Relaxed crystal structures

Zn4Ti3O10 (C2/c), relaxed in HSE06:
{"group": "C2/c", "cell": {"a": 18.86, "b": 8.412, "c": 13.401, "beta": 135.2}, "sites": [["Zn", "4e", 0, 0.8848, 0.75], ["Zn", "8f", 0.6017, 0.8868, 0.5518], ["Zn", "8f", 0.7956, 0.8803, 0.1431], ["Zn", "4d", 0.25, 0.25, 0.5], ["Zn", "8f", 0.9009, 0.5013, 0.7], ["Ti", "8f", 0.9577, 0.2461, 0.6016], ["Ti", "8f", 0.805, -0.0062, 0.4041], ["Ti", "8f", 0.1438, 0.757, 0.6979], ["O", "8f", 0.104, 0.7534, 0.7907], ["O", "8f", 0.0638, 0.0178, 0.9159], ["O", "8f", 0.7057, 0.7333, 0.6118], ["O", "8f", 0.4857, 0.7623, 0.493], ["O", "8f", 0.5514, 0.0251, 0.3952], ["O", "8f", 0.6593, 0.02, 0.7152], ["O", "8f", 0.9136, 0.7574, 0.2115], ["O", "8f", 0.689, 0.7352, 0.0928], ["O", "8f", 0.7489, 0.0065, 0.9831], ["O", "8f", 0.8361, 0.023, 0.2943]]}

Mg4Ti3O10 (C2/c), relaxed in HSE06:
{"group": "C2/c", "cell": {"a": 18.86, "b": 8.37, "c": 13.371, "beta": 135.15}, "sites": [["Mg", "4e", 0, 0.8824, 0.75], ["Mg", "8f", 0.6021, 0.8855, 0.552], ["Mg", "8f", 0.7977, 0.8795, 0.1456], ["Mg", "4d", 0.25, 0.25, 0.5], ["Mg", "8f", 0.9006, 0.4997, 0.7011], ["Ti", "8f", 0.9564, 0.25, 0.6004], ["Ti", "8f", 0.8034, -0.0039, 0.4055], ["Ti", "8f", 0.1441, 0.7568, 0.6986], ["O", "8f", 0.1052, 0.7493, 0.7927], ["O", "8f", 0.0646, 0.0197, 0.9145], ["O", "8f", 0.7059, 0.7332, 0.6072], ["O", "8f", 0.4854, 0.7648, 0.4924], ["O", "8f", 0.5513, 0.023, 0.3934], ["O", "8f", 0.6587, 0.0176, 0.7161], ["O", "8f", 0.9135, 0.7508, 0.2132], ["O", "8f", 0.6898, 0.7383, 0.0936], ["O", "8f", 0.748, 0.0052, 0.9826], ["O", "8f", 0.8354, 0.024, 0.2936]]}

Mg4Ti3O10 (I41/a), relaxed in HSE06:
{"group": "I4_1/a", "origin": 1, "cell": {"a": 13.327, "c": 8.438}, "sites": [["Mg", "16f", 0.4, 0.1962, -0.0045], ["Mg", "16f", 0.2003, 0.8481, 0.1223], ["Ti", "8c", 0, 0.25, 0.125], ["Ti", "16f", 0.1017, 0.056, 0.6348], ["O", "16f", 0.114, 0.0506, 0.8487], ["O", "16f", 0.2916, 0.1389, 0.8693], ["O", "16f", 0.5052, 0.2581, 0.8623], ["O", "16f", 0.4579, 0.0899, 0.1371], ["O", "16f", 0.3523, 0.3124, 0.1245]]}

Mg2Zn2Ti3O10 (C2/c), relaxed in HSE06:
{"group": "C2/c", "cell": {"a": 18.85, "b": 8.381, "c": 13.376, "beta": 135.16}, "sites": [["Zn", "4e", 0, 0.8806, 0.75], ["Zn", "8f", 0.601, 0.888, 0.5511], ["Mg", "8f", 0.7977, 0.8794, 0.1462], ["Zn", "4d", 0.25, 0.25, 0.5], ["Mg", "8f", 0.9003, 0.5008, 0.7006], ["Ti", "8f", 0.9567, 0.2492, 0.6015], ["Ti", "8f", 0.8048, -0.0057, 0.4059], ["Ti", "8f", 0.1439, 0.7576, 0.6971], ["O", "8f", 0.104, 0.7482, 0.7905], ["O", "8f", 0.0636, 0.0188, 0.9136], ["O", "8f", 0.7052, 0.7335, 0.6116], ["O", "8f", 0.4856, 0.7631, 0.4933], ["O", "8f", 0.5507, 0.023, 0.3928], ["O", "8f", 0.6589, 0.0185, 0.7165], ["O", "8f", 0.9132, 0.7501, 0.2119], ["O", "8f", 0.6889, 0.7369, 0.0922], ["O", "8f", 0.7484, 0.0047, 0.9827], ["O", "8f", 0.8363, 0.0237, 0.2948]]}

Mg4Ti3O10 (C2), relaxed in HSE06:
{"group": "C2", "cell": {"a": 18.814, "b": 8.391, "c": 13.337, "beta": 135}, "sites": [["Mg", "2a", 0, 0, 0], ["Mg", "2b", 0, 0.2377, 0.5], ["Mg", "4c", 0.5987, -0.0047, 0.7967], ["Mg", "4c", 0.8006, -0.0004, 0.399], ["Mg", "4c", 0.403, 0.2304, 0.7042], ["Mg", "4c", 0.199, 0.233, 0.0976], ["Mg", "4c", 0.9002, 0.6147, 0.95], ["Mg", "4c", 0.5496, 0.3674, 0.6486], ["Mg", "4c", 0.699, 0.6166, 0.8482], ["Ti", "4c", 0.058, 0.3638, 0.1563], ["Ti", "4c", 0.8948, 0.6232, 0.4458], ["Ti", "4c", 0.8427, 0.3656, 0.5443], ["Ti", "4c", 0.7447, 0.3655, 0.2477], ["Ti", "4c", 0.496, 0.6138, 0.7456], ["Ti", "4c", 0.6547, 0.362, 0.9489], ["O", "4c", 0.1126, 0.8662, 0.0628], ["O", "4c", 0.04, 0.1389, 0.1508], ["O", "4c", 0.7133, 0.8645, 0.8587], ["O", "4c", 0.4928, 0.852, 0.7488], ["O", "4c", 0.5432, 0.1187, 0.6286], ["O", "4c", 0.6498, 0.1388, 0.9539], ["O", "4c", 0.9016, 0.8465, 0.4501], ["O", "4c", 0.6864, 0.8819, 0.3461], ["O", "4c", 0.7489, 0.1381, 0.241], ["O", "4c", 0.8655, 0.1374, 0.5638], ["O", "4c", 0.8885, 0.3759, 0.4427], ["O", "4c", 0.9497, 0.1099, 0.3362], ["O", "4c", 0.2851, 0.3496, 0.6398], ["O", "4c", 0.5082, 0.3815, 0.7622], ["O", "4c", 0.4561, 0.0912, 0.8615], ["O", "4c", 0.3658, 0.0914, 0.5546], ["O", "4c", 0.0923, 0.3661, 0.0523], ["O", "4c", 0.3053, 0.3698, 0.144], ["O", "4c", 0.2648, 0.0947, 0.2622], ["O", "4c", 0.1422, 0.0993, 0.9345]]}

Ba4Ti3O10 (Cmce), relaxed in HSE06:
{"group": "Cmce", "cell": {"a": 5.792, "b": 13.358, "c": 13.074}, "sites": [["Ba", "8f", 0, 0.2386, 0.0988], ["Ba", "8f", 0, 0.5326, 0.1424], ["Ti", "4a", 0, 0, 0], ["Ti", "8f", 0, 0.8648, 0.1548], ["O", "8e", 0.25, 0.378, 0.25], ["O", "8f", 0, 0.038, 0.1441], ["O", "16g", 0.2775, 0.3963, 0.0393], ["O", "8f", 0, 0.7333, 0.1399]]}

Mg4Ti3O10 (P-1), relaxed in HSE06:
{"group": "P-1", "cell": {"a": 10.3, "b": 10.291, "c": 8.384, "alpha": 66.18, "beta": 65.98, "gamma": 80.86}, "sites": [["Mg", "2i", 0.8542, 0.0536, 0.6799], ["Mg", "2i", 0.052, 0.6525, 0.2816], ["Mg", "2i", 0.255, 0.253, 0.8747], ["Mg", "2i", 0.4584, 0.8538, 0.4736], ["Mg", "2i", 0.6542, 0.4559, 0.0779], ["Mg", "2i", 0.2998, 0.4006, 0.3997], ["Mg", "2i", 0.4012, 0.2014, 0.1994], ["Mg", "2i", 0.4002, 0.6982, 0.1992], ["Ti", "1a", 0, 0, 0], ["Ti", "1h", 0.5, 0.5, 0.5], ["Ti", "1d", 0.5, 0, 0], ["Ti", "1c", 0, 0.5, 0], ["Ti", "2i", 0.7025, 0.1144, 0.1], ["Ti", "2i", 0.8011, 0.9027, 0.3997], ["Ti", "2i", 0.2006, 0.6121, 0.5958], ["Ti", "2i", 0.8962, 0.7041, 0.7099], ["O", "2i", 0.8107, 0.8912, 0.6371], ["O", "2i", 0.9059, 0.2243, 0.446], ["O", "2i", 0.0153, 1.0094, 0.7594], ["O", "2i", 0.6857, 0.0971, 0.8742], ["O", "2i", 0.9984, 0.4888, 0.2439], ["O", "2i", 0.1103, 0.8236, 0.0448], ["O", "2i", 0.2068, 0.594, 0.3735], ["O", "2i", 0.8888, 0.712, 0.4651], ["O", "2i", 0.1903, 0.0904, 0.8492], ["O", "2i", 0.3095, 0.4174, 0.6329], ["O", "2i", 0.4141, 0.1864, 0.9577], ["O", "2i", 0.0974, 0.3159, 0.0631], ["O", "2i", 0.3926, 0.6855, 0.4634], ["O", "2i", 0.5099, 0.0094, 0.2237], ["O", "2i", 0.6233, 0.8021, 0.5441], ["O", "2i", 0.3042, 0.9229, 0.6572], ["O", "2i", 0.608, 0.2851, 0.0547], ["O", "2i", 0.7153, 0.6143, 0.8296], ["O", "2i", 0.8167, 0.414, 0.1562], ["O", "2i", 0.4928, 0.505, 0.2713]]}

Mg4Ti3O10 (P1), relaxed in HSE06:
{"group": "P1", "cell": {"a": 10.305, "b": 10.288, "c": 8.422, "alpha": 65.9, "beta": 66, "gamma": 80.29}, "sites": [["Mg", "1a", 0.85, 0.05, 0.675], ["Mg", "1a", 0.0469, 0.6536, 0.2676], ["Mg", "1a", 0.2529, 0.2531, 0.8661], ["Mg", "1a", 0.454, 0.8526, 0.4621], ["Mg", "1a", 0.6501, 0.4551, 0.07], ["Mg", "1a", 0.152, 0.9419, 0.3308], ["Mg", "1a", 0.951, 0.3419, 0.718], ["Mg", "1a", 0.753, 0.7442, 0.1219], ["Mg", "1a", 0.5534, 0.1438, 0.5213], ["Mg", "1a", 0.3491, 0.542, 0.9253], ["Mg", "1a", 0.1997, 0.5972, 0.5971], ["Mg", "1a", 0.901, 0.6972, 0.6947], ["Mg", "1a", 0.602, 0.2989, 0.7977], ["Mg", "1a", 0.7015, 0.598, 0.5962], ["Mg", "1a", 0.3019, 0.3982, 0.3953], ["Mg", "1a", 0.4029, 0.1974, 0.1951], ["Ti", "1a", 0.0071, -0.0022, -0.0014], ["Ti", "1a", 0.5926, 0.7925, 0.7978], ["Ti", "1a", 0.8024, 0.3892, 0.4045], ["Ti", "1a", 0.1077, 0.7949, 0.7935], ["Ti", "1a", 0.4984, 0.0029, -0.0119], ["Ti", "1a", 0.7034, 0.1066, 0.0991], ["Ti", "1a", 0.1053, 0.2954, 0.2889], ["Ti", "1a", 0.4984, 0.5011, 0.5003], ["Ti", "1a", 0.8101, 0.9013, 0.3963], ["Ti", "1a", -0.0088, 0.49, -0.0049], ["Ti", "1a", 0.2089, 0.0973, 0.5997], ["Ti", "1a", 0.3914, 0.6998, 0.1939], ["O", "1a", 0.7958, 0.8946, 0.6312], ["O", "1a", 0.9079, 0.2216, 0.4413], ["O", "1a", 0.0156, 0.9906, 0.7534], ["O", "1a", 0.6857, 0.0928, 0.8725], ["O", "1a", 0.9953, 0.4831, 0.2468], ["O", "1a", 0.0829, 0.8122, 0.0244], ["O", "1a", 0.2169, 0.6081, 0.3364], ["O", "1a", 0.8847, 0.7124, 0.451], ["O", "1a", 0.176, 0.1047, 0.8357], ["O", "1a", 0.3172, 0.4118, 0.623], ["O", "1a", 0.4126, 0.1821, 0.9506], ["O", "1a", 0.1047, 0.3215, 0.0531], ["O", "1a", 0.4085, 0.684, 0.4351], ["O", "1a", 0.516, 0.0081, 0.2155], ["O", "1a", 0.6097, 0.8016, 0.5587], ["O", "1a", 0.278, 0.9082, 0.6355], ["O", "1a", 0.6066, 0.2831, 0.0497], ["O", "1a", 0.6998, 0.6203, 0.8304], ["O", "1a", 0.8134, 0.4178, 0.1491], ["O", "1a", 0.4901, 0.51, 0.2612], ["O", "1a", 0.1929, 0.1129, 0.3544], ["O", "1a", 0.0947, 0.7868, 0.5758], ["O", "1a", 0.9953, -0.0197, 0.237], ["O", "1a", 0.3282, 0.8886, 0.1574], ["O", "1a", 0.0035, 0.4968, 0.7648], ["O", "1a", 0.8904, 0.1689, 0.9461], ["O", "1a", 0.7937, 0.403, 0.6267], ["O", "1a", 0.1136, 0.2886, 0.5271], ["O", "1a", 0.8056, 0.9103, 0.1521], ["O", "1a", 0.6937, 0.5808, 0.3645], ["O", "1a", 0.5896, 0.8006, 0.0346], ["O", "1a", 0.9202, 0.6907, 0.9343], ["O", "1a", 0.6118, 0.3138, 0.5309], ["O", "1a", 0.5196, 0.9862, 0.7647], ["O", "1a", 0.3828, 0.1876, 0.4574], ["O", "1a", 0.7013, 0.0769, 0.3352], ["O", "1a", 0.4195, 0.6959, 0.9564], ["O", "1a", 0.2892, 0.383, 0.169], ["O", "1a", 0.1855, 0.609, 0.848], ["O", "1a", 0.5061, 0.4942, 0.7248]]}

Mg4Ti3O10 (C2), relaxed in r2SCAN:
{"group": "C2", "cell": {"a": 18.826, "b": 8.402, "c": 13.358, "beta": 134.99}, "sites": [["Mg", "2a", 0, 0, 0], ["Mg", "2b", 0, 0.2391, 0.5], ["Mg", "4c", 0.5985, -0.0039, 0.7966], ["Mg", "4c", 0.8008, 0.0004, 0.3987], ["Mg", "4c", 0.4032, 0.2317, 0.7045], ["Mg", "4c", 0.1989, 0.2344, 0.0972], ["Mg", "4c", 0.9002, 0.6157, 0.9504], ["Mg", "4c", 0.5496, 0.3683, 0.6487], ["Mg", "4c", 0.6989, 0.6178, 0.848], ["Ti", "4c", 0.0583, 0.3645, 0.1564], ["Ti", "4c", 0.8945, 0.6246, 0.4456], ["Ti", "4c", 0.8421, 0.3668, 0.5442], ["Ti", "4c", 0.7443, 0.3666, 0.2476], ["Ti", "4c", 0.4954, 0.6141, 0.7449], ["Ti", "4c", 0.6551, 0.3631, 0.9491], ["O", "4c", 0.1119, 0.8665, 0.0616], ["O", "4c", 0.0406, 0.1387, 0.151], ["O", "4c", 0.7127, 0.8652, 0.8583], ["O", "4c", 0.4925, 0.8534, 0.7484], ["O", "4c", 0.5433, 0.1198, 0.6292], ["O", "4c", 0.6501, 0.1387, 0.9543], ["O", "4c", 0.9021, 0.8486, 0.4505], ["O", "4c", 0.6874, 0.8817, 0.3464], ["O", "4c", 0.7487, 0.1384, 0.2407], ["O", "4c", 0.8643, 0.1377, 0.5629], ["O", "4c", 0.8886, 0.3767, 0.4428], ["O", "4c", 0.9497, 0.111, 0.3365], ["O", "4c", 0.2863, 0.352, 0.6408], ["O", "4c", 0.508, 0.3816, 0.7613], ["O", "4c", 0.4558, 0.0929, 0.8614], ["O", "4c", 0.3648, 0.0933, 0.5542], ["O", "4c", 0.0924, 0.3675, 0.0515], ["O", "4c", 0.3053, 0.3712, 0.145], ["O", "4c", 0.2639, 0.0966, 0.2615], ["O", "4c", 0.1424, 0.1007, 0.9347]]}
